Relaxed point defects in Hf2Zr2C3 (C2/m)

Each is one defect in a periodic cell, named by the atoms that it adds and removes. Nearby atoms may have rearranged, and its site needn't be the most stable one. Unless it was free, the lattice is the bulk crystal's, which may come from another functional.

O in place of one C atom (C26Hf18OZr18), relaxed in r2SCAN:
63
Lattice="-6.4016 -4.9712 5.658 6.4016 -4.9712 -5.658 -2.8389 0 16.9681" pbc="T T T"
Zr 4.343 -4.971 -2.076
C 2.954 -6.634 -1.404
C 2.954 -3.308 -1.404
Hf 1.506 -8.251 -0.632
Hf 1.479 -4.971 -0.621
Hf 1.506 -1.692 -0.632
C 0 -6.653 0
C 0 -3.289 0
O 0 0 0
C 2.485 -4.971 1.411
Zr 1.098 -6.622 2.087
Zr 1.098 -3.321 2.087
Zr -2.05 -6.625 3.579
Zr 3.408 -4.971 3.57
Zr -2.05 -3.317 3.579
C 2.023 -6.629 4.249
C 2.023 -3.314 4.249
C -3.461 -4.971 4.261
Hf 0.528 -8.284 5.038
Hf 0.531 -4.971 5.043
Hf 0.528 -1.658 5.038
C -0.946 -6.628 5.661
C 4.505 -4.971 5.654
C -0.946 -3.314 5.661
Hf -2.429 -8.287 6.283
Hf -2.427 -4.971 6.279
Hf -2.429 -1.655 6.283
C -3.934 -6.618 7.057
C 1.545 -4.971 7.077
C -3.934 -3.325 7.057
Zr 0.156 -6.633 7.741
Zr 0.156 -3.309 7.741
Zr -5.282 -4.971 7.765
Zr -2.994 -6.633 9.227
Zr 2.443 -4.971 9.203
Zr -2.994 -3.309 9.227
C 1.096 -6.618 9.911
C -4.384 -4.971 9.891
C 1.096 -3.325 9.911
Hf -0.41 -8.287 10.685
Hf -0.411 -4.971 10.689
Hf -0.41 -1.655 10.685
C -1.892 -6.628 11.307
C -7.344 -4.971 11.314
C -1.892 -3.314 11.307
Hf -3.367 -8.284 11.93
Hf -3.37 -4.971 11.925
Hf -3.367 -1.658 11.93
C -4.862 -6.629 12.719
C 0.622 -4.971 12.707
C -4.862 -3.314 12.719
Zr -0.789 -6.625 13.389
Zr -6.247 -4.971 13.398
Zr -0.789 -3.317 13.389
Zr -3.936 -6.622 14.881
Zr -3.936 -3.321 14.881
C -5.324 -4.971 15.557
Hf -4.344 -8.251 17.6
Hf -4.318 -4.971 17.589
Hf -4.344 -1.692 17.6
C -5.793 -6.634 18.372
C -5.793 -3.308 18.372
Zr -7.182 -4.971 19.044

One interstitial H atom (C18HHf12Zr12), relaxed in r2SCAN with the lattice free:
43
Lattice="-4.5036 -4.9716 -5.6447 9.0072 0 11.2894 -1.9042 9.9432 11.3046" pbc="T T T"
C -2.514 -1.662 -1.424
C -0.03 -3.319 -0.019
Hf -1.509 -1.662 0.609
C -2.999 -0.008 1.396
Zr 1.07 -3.32 2.06
Zr 1.07 -0.004 2.06
Zr -4.375 1.641 2.066
Zr -2.082 -0.004 3.562
C 1.986 -3.317 4.226
C 1.986 -0.008 4.226
C -3.469 1.655 4.232
Hf 0.496 -1.662 5.013
Hf 0.494 1.652 5.012
Hf -4.956 3.309 5.033
C 4.473 -1.662 5.628
C -0.983 3.309 5.638
Hf 2.997 -0.005 6.255
Hf -2.459 4.967 6.266
C 1.505 1.655 7.041
Zr 5.577 -1.662 7.703
Zr 0.122 3.309 7.715
Zr 2.421 1.651 9.207
Zr -3.046 6.613 9.215
C 1.036 3.309 9.873
Hf 4.997 -0.005 10.657
Hf -0.458 4.967 10.661
C 8.977 -0.006 11.271
C 3.521 1.653 11.286
C 3.521 4.966 11.286
Hf 7.501 1.652 11.9
Hf 2.039 3.309 11.894
Hf 2.044 6.624 11.91
C 6.005 3.309 12.69
C 0.552 4.964 12.695
C 0.551 8.281 12.698
Zr 4.632 4.977 13.356
H 3.045 3.309 14.108
Zr 6.921 3.309 14.853
Zr 1.458 4.977 14.86
Zr 1.465 8.281 14.856
C 5.539 4.964 15.521
Hf 4.046 6.624 16.306
C 5.055 6.626 18.34
